Relaxed structures from a DFT study of these cases:
- the reaction Ga(py)* + pyridine(g) → Ga(py)2* (py = pyridine) at a top Ga atom (originally bonded to 5 F) on GaF3(01-12) at its fivefold site
- the reaction Ga(py)2* + 3 F* → Ga vacancy + GaF3(py)2(g) (py = pyridine) at a top Ga atom (originally bonded to 5 F) on GaF3(01-12) at its fivefold site
- the reaction Ga* + 3 F* → Ga vacancy + GaF3(g) at a top Ga atom (originally bonded to 5 F) on GaF3(01-12) at its fivefold site
- the reaction Ga* + 3 F* + 2 pyridine(g) → Ga vacancy + GaF3(py)2(g) (py = pyridine) at a top Ga atom (originally bonded to 5 F) on GaF3(01-12) at its fivefold site
- the vacancy left by removing a top Ga atom (originally bonded to 5 F) and 3 F on GaF3(01-12) at its fivefold site
- the etch reaction GaF3(s) + 2 pyridine(g) → GaF3(py)2(g) (py = pyridine) of bulk GaF3 (R-3c)
- a top Ga atom (originally bonded to 5 F) carrying 1 py (py = pyridine) on GaF3(01-12) at its fivefold site
- a top Ga atom (originally bonded to 5 F) carrying 2 py (py = pyridine) on GaF3(01-12) at its fivefold site

They can include metastable forms and reference structures, such as a clean host or a free molecule. Learned potentials proposed many of the starting structures, and made any amorphous part.

A slab (C5F144Ga48H5N), relaxed in r2SCAN+rVV10 with the first 56 atoms held:
203
Lattice="14.2072 0 0 0.9766 14.1736 0 0 0 30" pbc="T T F"
F 6.819 0.623 6
F 13.922 0.623 6
F 3.511 4.167 6.001
F 10.614 4.166 6
F 7.306 7.71 6
F 14.411 7.71 6
F 3.999 11.253 6
F 11.103 11.253 6
F 2.131 0.551 7.268
F 9.235 0.551 7.268
F 4.355 1.89 7.332
F 11.459 1.89 7.331
F 5.927 4.095 7.269
F 13.031 4.095 7.268
F 1.047 5.433 7.332
F 8.151 5.433 7.331
F 2.62 7.638 7.269
F 9.723 7.638 7.268
F 4.843 8.977 7.332
F 11.947 8.977 7.331
F 6.415 11.182 7.269
F 13.519 11.181 7.269
F 1.536 12.52 7.332
F 8.639 12.52 7.331
Ga 0.254 0.226 7.605
Ga 7.357 0.226 7.605
Ga 4.05 3.77 7.606
Ga 11.153 3.77 7.605
Ga 0.742 7.313 7.606
Ga 7.846 7.313 7.605
Ga 4.538 10.857 7.606
Ga 11.642 10.857 7.605
Ga 3.792 0.278 8.02
Ga 10.896 0.278 8.02
Ga 0.484 3.821 8.02
Ga 7.588 3.821 8.02
Ga 4.28 7.365 8.02
Ga 11.384 7.365 8.02
Ga 0.973 10.908 8.02
Ga 8.076 10.908 8.02
F 7.137 2.047 8.249
F 14.241 2.047 8.249
F 2.252 3.317 8.225
F 9.355 3.317 8.225
F 3.829 5.591 8.25
F 10.933 5.591 8.249
F 6.048 6.86 8.226
F 13.151 6.86 8.225
F 7.626 9.134 8.249
F 14.729 9.134 8.25
F 2.74 10.403 8.226
F 9.844 10.403 8.225
F 4.318 12.678 8.249
F 11.421 12.678 8.249
F 6.536 13.947 8.225
F 13.639 13.947 8.225
F 4.578 3.438 9.459
F 11.675 3.445 9.464
F 1.226 7.027 9.52
F 8.374 6.989 9.46
F 5.064 10.532 9.463
F 12.162 10.536 9.464
F 1.754 14.071 9.46
F 8.855 14.077 9.465
F 3.417 0.878 9.71
F 10.517 0.881 9.708
F 7.217 4.425 9.709
F 14.319 4.412 9.712
F 3.918 7.97 9.708
F 11.03 7.975 9.71
F 7.697 11.514 9.707
F 14.8 11.498 9.711
F 6.267 7.976 10.847
F 2.949 11.513 10.842
F 10.045 11.524 10.849
F 5.767 0.883 10.859
F 12.869 0.89 10.853
F 1.018 2.232 10.865
F 8.117 2.243 10.87
F 2.466 4.411 10.853
F 9.568 4.431 10.857
F 4.838 5.775 10.863
F 11.914 5.788 10.868
F 1.499 9.316 10.947
F 8.604 9.335 10.868
F 5.295 12.87 10.871
F 12.396 12.879 10.869
F 13.38 7.984 10.96
Ga 0.466 0.463 11.208
Ga 7.572 0.469 11.215
Ga 4.271 4.008 11.205
Ga 11.375 4.014 11.215
Ga 8.064 7.556 11.209
Ga 4.747 11.092 11.213
Ga 11.85 11.102 11.213
Ga 0.975 7.539 11.343
Ga 4.024 0.468 11.477
Ga 11.127 0.477 11.476
Ga 0.723 4 11.478
Ga 7.827 4.018 11.476
Ga 4.528 7.552 11.472
Ga 11.62 7.566 11.477
Ga 1.201 11.1 11.473
Ga 8.306 11.107 11.474
F 2.214 0.051 11.828
F 9.318 0.058 11.83
F 3.742 2.297 11.838
F 10.833 2.304 11.836
F 6.018 3.59 11.824
F 13.117 3.58 11.826
F 7.533 5.846 11.839
F 2.752 7.082 11.818
F 9.805 7.144 11.817
F 4.231 9.382 11.841
F 11.306 9.399 11.834
F 6.499 10.687 11.826
F 13.594 10.697 11.834
F 0.905 12.936 11.824
F 8.015 12.935 11.84
F 0.422 5.802 11.865
F 0.093 1.099 12.979
F 7.201 1.108 12.986
F 3.896 4.642 12.974
F 11.003 4.643 12.987
F 7.7 8.198 12.98
F 4.385 11.737 12.983
F 11.459 11.756 12.973
F 0.74 8.044 13.15
F 4.563 0.116 13.233
F 11.661 0.138 13.235
F 1.261 3.624 13.234
F 8.377 3.669 13.227
F 5.097 7.22 13.222
F 12.095 7.208 13.23
F 1.78 10.83 13.21
F 8.837 10.767 13.234
F 2.482 1.029 14.441
F 6.29 4.539 14.417
F 13.843 11.731 14.406
F 9.576 1.026 14.462
F 4.868 2.417 14.453
F 11.953 2.442 14.483
F 13.375 4.552 14.467
F 1.593 5.901 14.519
F 8.661 5.983 14.466
F 3.023 8.097 14.488
F 10.062 8.134 14.483
F 5.361 9.538 14.49
F 12.42 9.553 14.465
F 6.749 11.668 14.459
F 2.054 13.082 14.495
F 9.131 13.073 14.478
Ga 4.486 4.211 14.643
Ga 0.674 0.696 14.662
Ga 7.773 0.697 14.673
Ga 11.571 4.246 14.679
Ga 8.267 7.783 14.665
Ga 4.944 11.33 14.674
Ga 12.053 11.347 14.651
Ga 1.243 7.706 15.007
Ga 4.275 0.668 15.086
Ga 11.381 0.68 15.094
Ga 0.977 4.193 15.08
Ga 8.082 4.218 15.08
Ga 4.793 7.772 15.072
Ga 11.86 7.769 15.078
Ga 1.434 11.327 15.053
Ga 8.552 11.309 15.091
F 13.637 7.258 15.275
F 0.889 9.547 15.256
F 6.131 0.241 15.375
F 13.237 0.241 15.364
F 0.525 2.349 15.442
F 7.618 2.369 15.436
F 2.861 3.775 15.396
F 9.926 3.776 15.374
F 4.383 5.887 15.409
F 11.373 5.91 15.443
F 6.64 7.315 15.367
F 8.095 9.459 15.429
F 3.303 10.876 15.374
F 10.409 10.892 15.367
F 4.79 13.001 15.445
F 11.888 13.009 15.442
F 3.928 1.243 16.694
F 11.039 1.235 16.71
F 0.599 4.657 16.727
F 7.703 4.782 16.685
F 4.515 8.272 16.727
F 11.578 8.346 16.708
F 1.071 11.827 16.689
F 8.2 11.861 16.705
H 2.912 6.066 16.894
N 1.475 7.541 16.987
H 14.211 8.975 17.282
C 2.312 6.664 17.557
C 0.682 8.295 17.775
C 2.409 6.524 18.927
C 0.727 8.205 19.149
H 3.102 5.801 19.335
C 1.607 7.307 19.739
H 14.279 8.831 19.739
H 1.661 7.217 20.816

A slab (C5F144Ga48H5N), relaxed in r2SCAN+rVV10 with the first 56 atoms held:
203
Lattice="14.2072 0 0 0.9766 14.1736 0 0 0 30" pbc="T T F"
F 6.819 0.623 6
F 13.922 0.623 6
F 3.511 4.167 6.001
F 10.614 4.166 6
F 7.306 7.71 6
F 14.411 7.71 6
F 3.999 11.253 6
F 11.103 11.253 6
F 2.131 0.551 7.268
F 9.235 0.551 7.268
F 4.355 1.89 7.332
F 11.459 1.89 7.331
F 5.927 4.095 7.269
F 13.031 4.095 7.268
F 1.047 5.433 7.332
F 8.151 5.433 7.331
F 2.62 7.638 7.269
F 9.723 7.638 7.268
F 4.843 8.977 7.332
F 11.947 8.977 7.331
F 6.415 11.182 7.269
F 13.519 11.181 7.269
F 1.536 12.52 7.332
F 8.639 12.52 7.331
Ga 0.254 0.226 7.605
Ga 7.357 0.226 7.605
Ga 4.05 3.77 7.606
Ga 11.153 3.77 7.605
Ga 0.742 7.313 7.606
Ga 7.846 7.313 7.605
Ga 4.538 10.857 7.606
Ga 11.642 10.857 7.605
Ga 3.792 0.278 8.02
Ga 10.896 0.278 8.02
Ga 0.484 3.821 8.02
Ga 7.588 3.821 8.02
Ga 4.28 7.365 8.02
Ga 11.384 7.365 8.02
Ga 0.973 10.908 8.02
Ga 8.076 10.908 8.02
F 7.137 2.047 8.249
F 14.241 2.047 8.249
F 2.252 3.317 8.225
F 9.355 3.317 8.225
F 3.829 5.591 8.25
F 10.933 5.591 8.249
F 6.048 6.86 8.226
F 13.151 6.86 8.225
F 7.626 9.134 8.249
F 14.729 9.134 8.25
F 2.74 10.403 8.226
F 9.844 10.403 8.225
F 4.318 12.678 8.249
F 11.421 12.678 8.249
F 6.536 13.947 8.225
F 13.639 13.947 8.225
F 4.574 3.444 9.465
F 11.677 3.445 9.462
F 1.222 7.031 9.526
F 8.373 6.987 9.459
F 5.066 10.529 9.459
F 12.161 10.536 9.465
F 1.756 14.072 9.456
F 8.855 14.076 9.465
F 3.419 0.88 9.71
F 10.516 0.881 9.707
F 7.216 4.423 9.71
F 14.322 4.416 9.711
F 3.916 7.965 9.71
F 11.033 7.976 9.71
F 7.698 11.514 9.707
F 14.793 11.502 9.707
F 12.868 0.89 10.846
F 2.948 11.513 10.829
F 10.045 11.522 10.848
F 5.769 0.884 10.859
F 1.021 2.237 10.862
F 8.118 2.241 10.871
F 2.469 4.418 10.864
F 9.569 4.429 10.858
F 4.838 5.775 10.874
F 11.915 5.788 10.866
F 6.262 7.972 10.852
F 1.496 9.316 10.949
F 8.603 9.333 10.863
F 5.296 12.872 10.867
F 12.394 12.877 10.868
F 13.382 7.988 10.973
Ga 0.467 0.467 11.202
Ga 7.572 0.466 11.217
Ga 4.272 4.009 11.219
Ga 11.377 4.013 11.213
Ga 8.063 7.553 11.206
Ga 4.746 11.093 11.206
Ga 11.849 11.1 11.215
Ga 0.974 7.541 11.356
Ga 4.025 0.469 11.477
Ga 11.128 0.476 11.474
Ga 0.724 4.005 11.479
Ga 7.826 4.016 11.476
Ga 4.525 7.553 11.477
Ga 11.619 7.565 11.477
Ga 1.199 11.104 11.462
Ga 8.306 11.104 11.474
F 2.215 0.052 11.823
F 9.319 0.057 11.829
F 3.741 2.297 11.843
F 10.835 2.303 11.834
F 6.02 3.589 11.829
F 13.119 3.581 11.825
F 7.532 5.844 11.838
F 2.751 7.085 11.829
F 9.805 7.14 11.812
F 4.229 9.384 11.839
F 11.305 9.397 11.836
F 6.497 10.685 11.821
F 13.593 10.698 11.834
F 0.904 12.94 11.815
F 8.017 12.932 11.841
F 0.419 5.806 11.872
F 0.092 1.107 12.967
F 7.206 1.102 12.989
F 3.906 4.639 12.995
F 11.008 4.642 12.982
F 7.694 8.194 12.972
F 4.384 11.738 12.972
F 11.455 11.75 12.976
F 4.571 0.123 13.232
F 11.659 0.129 13.231
F 1.266 3.645 13.236
F 8.367 3.667 13.23
F 5.056 7.215 13.24
F 12.1 7.207 13.228
F 0.762 8.036 13.173
F 1.784 10.832 13.193
F 8.844 10.759 13.231
F 2.487 1.025 14.431
F 10.062 8.143 14.442
F 6.757 11.655 14.434
F 13.831 11.754 14.399
F 2.064 13.082 14.439
F 9.579 1.017 14.47
F 4.873 2.427 14.482
F 11.961 2.431 14.462
F 13.381 4.548 14.486
F 6.283 4.556 14.451
F 8.692 5.972 14.454
F 5.353 9.522 14.484
F 12.412 9.552 14.482
F 9.128 13.066 14.489
Ga 0.679 0.689 14.644
F 1.567 5.924 14.613
F 3.015 8.125 14.623
Ga 7.775 0.693 14.677
Ga 4.48 4.226 14.68
Ga 11.575 4.232 14.672
Ga 8.277 7.768 14.651
Ga 4.955 11.318 14.654
Ga 12.046 11.347 14.658
Ga 1.423 11.353 15.022
Ga 4.277 0.668 15.086
Ga 11.389 0.674 15.09
Ga 0.989 4.179 15.089
Ga 8.088 4.217 15.082
Ga 1.211 7.74 15.061
Ga 4.811 7.74 15.102
Ga 11.841 7.767 15.072
Ga 8.548 11.294 15.089
F 0.839 9.593 15.222
F 13.244 0.22 15.347
F 13.618 7.244 15.279
F 6.658 7.26 15.328
F 6.132 0.24 15.379
F 0.518 2.331 15.422
F 7.62 2.368 15.436
F 2.849 3.747 15.388
F 9.933 3.754 15.364
F 11.371 5.896 15.434
F 8.092 9.439 15.421
F 3.304 10.877 15.351
F 10.403 10.888 15.374
F 4.801 12.987 15.428
F 11.881 13.008 15.449
F 4.336 5.891 15.464
F 3.912 1.211 16.701
F 11.067 1.245 16.705
F 7.746 4.788 16.692
F 11.516 8.292 16.708
F 8.172 11.834 16.702
F 1.147 11.877 16.668
F 0.593 4.534 16.76
F 4.707 8.288 16.764
H 2.764 9.338 16.925
N 1.377 7.808 17.065
H 14.157 6.35 17.408
C 2.153 8.768 17.602
C 0.571 7.095 17.875
C 2.179 9.019 18.958
C 0.552 7.295 19.24
H 2.823 9.801 19.334
H 14.097 6.694 19.847
C 1.37 8.267 19.796
H 1.369 8.443 20.864

A slab (C5F144Ga48H5N), relaxed in r2SCAN+rVV10 with the first 56 atoms held:
203
Lattice="14.2072 0 0 0.9766 14.1736 0 0 0 30" pbc="T T F"
F 6.819 0.623 6
F 13.922 0.623 6
F 3.511 4.167 6.001
F 10.614 4.166 6
F 7.306 7.71 6
F 14.411 7.71 6
F 3.999 11.253 6
F 11.103 11.253 6
F 2.131 0.551 7.268
F 9.235 0.551 7.268
F 4.355 1.89 7.332
F 11.459 1.89 7.331
F 5.927 4.095 7.269
F 13.031 4.095 7.268
F 1.047 5.433 7.332
F 8.151 5.433 7.331
F 2.62 7.638 7.269
F 9.723 7.638 7.268
F 4.843 8.977 7.332
F 11.947 8.977 7.331
F 6.415 11.182 7.269
F 13.519 11.181 7.269
F 1.536 12.52 7.332
F 8.639 12.52 7.331
Ga 0.254 0.226 7.605
Ga 7.357 0.226 7.605
Ga 4.05 3.77 7.606
Ga 11.153 3.77 7.605
Ga 0.742 7.313 7.606
Ga 7.846 7.313 7.605
Ga 4.538 10.857 7.606
Ga 11.642 10.857 7.605
Ga 3.792 0.278 8.02
Ga 10.896 0.278 8.02
Ga 0.484 3.821 8.02
Ga 7.588 3.821 8.02
Ga 4.28 7.365 8.02
Ga 11.384 7.365 8.02
Ga 0.973 10.908 8.02
Ga 8.076 10.908 8.02
F 7.137 2.047 8.249
F 14.241 2.047 8.249
F 2.252 3.317 8.225
F 9.355 3.317 8.225
F 3.829 5.591 8.25
F 10.933 5.591 8.249
F 6.048 6.86 8.226
F 13.151 6.86 8.225
F 7.626 9.134 8.249
F 14.729 9.134 8.25
F 2.74 10.403 8.226
F 9.844 10.403 8.225
F 4.318 12.678 8.249
F 11.421 12.678 8.249
F 6.536 13.947 8.225
F 13.639 13.947 8.225
F 4.574 3.444 9.465
F 11.677 3.445 9.462
F 1.223 7.03 9.526
F 8.373 6.987 9.459
F 5.066 10.529 9.459
F 12.162 10.536 9.465
F 1.756 14.071 9.457
F 8.855 14.076 9.465
F 3.419 0.88 9.71
F 10.516 0.881 9.708
F 7.216 4.423 9.71
F 14.322 4.416 9.712
F 3.916 7.965 9.71
F 11.032 7.976 9.71
F 7.698 11.514 9.707
F 14.794 11.501 9.707
F 12.868 0.89 10.847
F 2.949 11.513 10.83
F 10.045 11.522 10.849
F 5.769 0.884 10.859
F 1.021 2.237 10.862
F 8.118 2.242 10.872
F 2.469 4.418 10.864
F 9.568 4.429 10.858
F 4.838 5.776 10.874
F 11.915 5.788 10.865
F 6.262 7.973 10.852
F 1.497 9.316 10.95
F 8.603 9.333 10.864
F 5.297 12.872 10.867
F 12.395 12.877 10.869
F 13.382 7.988 10.971
Ga 0.467 0.467 11.202
Ga 7.573 0.467 11.216
Ga 4.272 4.009 11.218
Ga 11.376 4.013 11.213
Ga 8.063 7.554 11.206
Ga 4.746 11.093 11.206
Ga 11.849 11.101 11.215
Ga 0.974 7.541 11.355
Ga 4.026 0.469 11.476
Ga 11.128 0.476 11.474
Ga 0.724 4.005 11.478
Ga 7.826 4.016 11.475
Ga 4.525 7.552 11.476
Ga 11.619 7.565 11.476
Ga 1.2 11.105 11.463
Ga 8.307 11.104 11.474
F 2.215 0.051 11.823
F 9.319 0.057 11.829
F 3.741 2.297 11.843
F 10.835 2.303 11.834
F 6.02 3.589 11.83
F 13.119 3.581 11.825
F 7.533 5.844 11.838
F 2.751 7.085 11.828
F 9.805 7.14 11.812
F 4.229 9.384 11.839
F 11.306 9.398 11.836
F 6.498 10.685 11.821
F 13.594 10.7 11.836
F 0.904 12.94 11.816
F 8.016 12.932 11.841
F 0.419 5.805 11.872
F 0.093 1.105 12.968
F 7.206 1.103 12.989
F 3.907 4.639 12.995
F 11.008 4.641 12.983
F 7.694 8.194 12.973
F 4.385 11.739 12.972
F 11.457 11.751 12.977
F 4.572 0.122 13.231
F 11.66 0.13 13.232
F 1.266 3.644 13.236
F 8.367 3.667 13.23
F 5.058 7.214 13.239
F 12.098 7.206 13.227
F 0.762 8.035 13.171
F 1.784 10.838 13.196
F 8.844 10.759 13.231
F 2.488 1.025 14.428
F 10.063 8.143 14.445
F 6.758 11.655 14.438
F 13.833 11.757 14.405
F 9.58 1.018 14.469
F 4.872 2.428 14.483
F 11.962 2.431 14.464
F 13.382 4.548 14.483
F 6.284 4.557 14.455
F 8.691 5.973 14.454
F 5.353 9.523 14.48
F 12.413 9.552 14.479
F 2.064 13.082 14.456
F 9.128 13.067 14.487
Ga 0.68 0.691 14.647
F 1.57 5.923 14.608
F 3.015 8.125 14.62
Ga 7.775 0.693 14.677
Ga 4.48 4.226 14.68
Ga 11.577 4.232 14.672
Ga 8.277 7.769 14.652
Ga 4.955 11.318 14.655
Ga 12.047 11.347 14.658
Ga 1.423 11.35 15.028
Ga 4.277 0.668 15.085
Ga 11.389 0.675 15.09
Ga 0.989 4.18 15.088
Ga 8.09 4.217 15.083
Ga 1.212 7.737 15.055
Ga 4.811 7.74 15.1
Ga 11.843 7.767 15.071
Ga 8.55 11.295 15.088
F 0.836 9.59 15.215
F 13.244 0.223 15.349
F 13.619 7.24 15.274
F 6.658 7.261 15.329
F 6.132 0.241 15.379
F 0.52 2.332 15.424
F 7.621 2.368 15.436
F 2.849 3.748 15.39
F 9.935 3.754 15.362
F 11.372 5.897 15.435
F 8.092 9.44 15.421
F 3.305 10.877 15.353
F 10.405 10.887 15.374
F 4.802 12.987 15.428
F 11.88 13.008 15.449
F 4.335 5.893 15.463
F 3.91 1.21 16.699
F 11.067 1.24 16.706
F 7.752 4.787 16.693
F 11.526 8.294 16.708
F 8.183 11.838 16.703
F 1.144 11.856 16.681
F 0.587 4.542 16.755
F 4.704 8.292 16.76
H 2.771 9.332 16.909
N 1.375 7.813 17.06
H 14.153 6.359 17.411
C 2.146 8.781 17.588
C 0.559 7.113 17.872
C 2.149 9.063 18.938
C 0.52 7.343 19.232
H 2.785 9.854 19.307
H 14.057 6.753 19.843
C 1.326 8.33 19.778
H 1.301 8.539 20.84

A slab (C5F144Ga48H5N), relaxed in r2SCAN+rVV10 with the first 56 atoms held:
203
Lattice="14.2072 0 0 0.9766 14.1736 0 0 0 30" pbc="T T F"
F 6.819 0.623 6
F 13.922 0.623 6
F 3.511 4.167 6.001
F 10.614 4.166 6
F 7.306 7.71 6
F 14.411 7.71 6
F 3.999 11.253 6
F 11.103 11.253 6
F 2.131 0.551 7.268
F 9.235 0.551 7.268
F 4.355 1.89 7.332
F 11.459 1.89 7.331
F 5.927 4.095 7.269
F 13.031 4.095 7.268
F 1.047 5.433 7.332
F 8.151 5.433 7.331
F 2.62 7.638 7.269
F 9.723 7.638 7.268
F 4.843 8.977 7.332
F 11.947 8.977 7.331
F 6.415 11.182 7.269
F 13.519 11.181 7.269
F 1.536 12.52 7.332
F 8.639 12.52 7.331
Ga 0.254 0.226 7.605
Ga 7.357 0.226 7.605
Ga 4.05 3.77 7.606
Ga 11.153 3.77 7.605
Ga 0.742 7.313 7.606
Ga 7.846 7.313 7.605
Ga 4.538 10.857 7.606
Ga 11.642 10.857 7.605
Ga 3.792 0.278 8.02
Ga 10.896 0.278 8.02
Ga 0.484 3.821 8.02
Ga 7.588 3.821 8.02
Ga 4.28 7.365 8.02
Ga 11.384 7.365 8.02
Ga 0.973 10.908 8.02
Ga 8.076 10.908 8.02
F 7.137 2.047 8.249
F 14.241 2.047 8.249
F 2.252 3.317 8.225
F 9.355 3.317 8.225
F 3.829 5.591 8.25
F 10.933 5.591 8.249
F 6.048 6.86 8.226
F 13.151 6.86 8.225
F 7.626 9.134 8.249
F 14.729 9.134 8.25
F 2.74 10.403 8.226
F 9.844 10.403 8.225
F 4.318 12.678 8.249
F 11.421 12.678 8.249
F 6.536 13.947 8.225
F 13.639 13.947 8.225
F 8.387 6.968 9.448
F 4.577 3.437 9.457
F 11.671 3.443 9.465
F 1.224 7.032 9.525
F 12.167 10.539 9.472
F 5.028 10.558 9.481
F 1.748 14.074 9.462
F 8.861 14.084 9.461
F 3.417 0.871 9.713
F 10.513 0.877 9.71
F 7.213 4.414 9.713
F 14.31 4.415 9.709
F 3.913 7.967 9.706
F 11.048 7.965 9.72
F 7.704 11.549 9.684
F 14.804 11.494 9.716
F 2.457 4.417 10.845
F 6.276 7.952 10.824
F 8.639 9.313 10.814
F 10.062 11.511 10.833
F 5.768 0.879 10.87
F 12.857 0.89 10.852
F 1.008 2.235 10.868
F 8.105 2.232 10.898
F 9.56 4.417 10.86
F 4.839 5.773 10.854
F 11.918 5.783 10.883
F 2.948 11.529 10.882
F 5.303 12.87 10.922
F 12.393 12.874 10.89
F 13.387 7.985 10.975
F 1.498 9.323 10.967
Ga 0.456 0.466 11.209
Ga 7.568 0.456 11.214
Ga 4.262 4.014 11.2
Ga 11.369 4.01 11.215
Ga 8.075 7.549 11.187
Ga 11.856 11.093 11.23
Ga 4.744 11.09 11.273
Ga 0.983 7.542 11.353
Ga 8.307 11.082 11.419
Ga 4.013 0.472 11.483
Ga 11.121 0.474 11.479
Ga 0.716 4.005 11.473
Ga 7.816 4.013 11.482
Ga 4.534 7.552 11.463
Ga 11.632 7.56 11.498
Ga 1.202 11.111 11.483
F 6.521 10.581 11.704
F 2.199 0.059 11.831
F 9.315 0.057 11.835
F 3.727 2.31 11.825
F 10.83 2.3 11.843
F 6.006 3.595 11.832
F 13.11 3.577 11.824
F 7.542 5.842 11.839
F 2.756 7.073 11.818
F 9.815 7.134 11.817
F 4.215 9.362 11.842
F 8.06 12.912 11.816
F 15.093 12.947 11.828
F 0.419 5.804 11.868
F 11.317 9.392 11.854
F 13.596 10.706 11.86
F 7.179 1.034 13.02
F 14.255 1.109 12.976
F 10.982 4.641 12.985
F 3.879 4.671 12.965
F 7.717 8.204 12.951
F 11.45 11.748 13.005
F 4.438 11.665 13.051
F 4.544 0.199 13.244
F 1.257 3.632 13.233
F 8.347 3.634 13.235
F 5.127 7.227 13.208
F 0.743 8.038 13.165
F 8.9 10.722 13.158
F 1.765 10.866 13.229
F 11.625 0.13 13.255
F 12.134 7.213 13.257
F 6.818 11.872 13.85
F 2.418 1.085 14.396
F 6.281 4.567 14.427
F 13.355 4.55 14.418
F 8.682 5.945 14.406
F 10.077 8.079 14.445
F 5.507 9.566 14.439
F 9.498 0.938 14.467
F 11.92 2.428 14.481
F 4.829 2.486 14.467
F 1.569 5.924 14.527
F 3.058 8.13 14.453
F 2.022 13.115 14.519
Ga 4.465 4.285 14.644
Ga 8.291 7.736 14.618
F 12.303 9.567 14.559
F 13.79 11.684 14.579
Ga 0.62 0.72 14.662
Ga 7.692 0.725 14.736
Ga 11.556 4.233 14.67
Ga 11.96 11.354 14.716
Ga 5.202 11.383 14.78
Ga 8.293 11.257 14.906
F 8.944 13.055 14.91
Ga 1.279 7.731 15.019
Ga 4.834 7.846 15.038
Ga 11.332 0.673 15.098
Ga 4.19 0.753 15.082
Ga 0.944 4.208 15.064
Ga 8.071 4.231 15.079
Ga 11.862 7.743 15.12
Ga 1.534 11.332 15.072
F 0.936 9.563 15.241
F 6.675 7.305 15.345
F 3.443 10.929 15.346
F 13.189 0.254 15.385
F 0.483 2.368 15.45
F 2.834 3.837 15.403
F 9.912 3.764 15.369
F 4.385 5.954 15.406
F 13.661 7.333 15.37
F 8.153 9.427 15.377
F 10.195 10.993 15.38
F 4.82 13.086 15.402
F 6.042 0.365 15.459
F 7.61 2.4 15.484
F 11.394 5.881 15.463
F 11.811 13.015 15.493
F 6.793 11.36 16.096
F 10.96 1.248 16.701
F 3.785 1.329 16.681
F 0.516 4.672 16.7
F 7.724 4.839 16.677
F 11.443 8.277 16.734
F 4.583 8.36 16.692
F 1.226 11.776 16.739
H 2.666 5.787 16.807
N 1.695 7.597 16.981
H 0.76 9.41 17.378
C 2.378 6.561 17.492
C 1.307 8.588 17.811
C 2.709 6.48 18.829
H 3.266 5.623 19.18
C 1.61 8.571 19.156
C 2.326 7.504 19.678
H 1.286 9.397 19.774
H 2.581 7.473 20.73
